Relaxed surfaces of TiMgB4 (P6/mmm)

Miller indices refer to the conventional cell with roughly a = 3.0 Å, c = 6.7 Å. A slab's termination, or an adsorbate's site, needn't be the most stable one. Unless it was free, the lattice is the bulk crystal's, which may come from another functional.

A (0001) slab (16 B, 4 Mg and 4 Ti atoms), relaxed in r2SCAN:
24
Lattice="3.0381 0 0 0 5.2621 0 0 0 28.314" pbc="T T F"
Mg 0 0 7.533
B 1.519 0.896 9.182
B 0 1.764 9.201
B 0 3.498 9.201
B 1.519 4.366 9.182
Ti 0 0 10.737
Ti 1.519 2.631 10.731
B 1.519 0.878 12.347
B 0 1.755 12.348
B 0 3.507 12.348
B 1.519 4.384 12.347
Mg 0 0 14.155
Mg 1.519 2.631 14.159
B 1.519 0.876 15.966
B 0 1.753 15.967
B 0 3.509 15.967
B 1.519 4.386 15.966
Ti 0 0 17.583
Ti 1.519 2.631 17.577
B 1.519 0.867 19.113
B 0 1.735 19.132
B 0 3.527 19.132
B 1.519 4.395 19.113
Mg 1.519 2.631 20.781

A (0001) slab (8 B, 2 Mg and 2 Ti atoms), relaxed in r2SCAN with the first 6 atoms held:
12
Lattice="3.0381 0 0 -1.519 2.631 0 0 0 26.506" pbc="T T F"
B 1.519 0.877 10.541
B 0 1.754 10.541
Mg 0 0 12.349
B 1.519 0.877 14.157
B 0 1.754 14.157
Ti 0 0 15.752
B 1.519 0.877 7.431
B 0 1.754 7.431
Ti 0 0 8.904
B 1.519 0.877 17.323
B 0 1.754 17.323
Mg 0 0 19.126
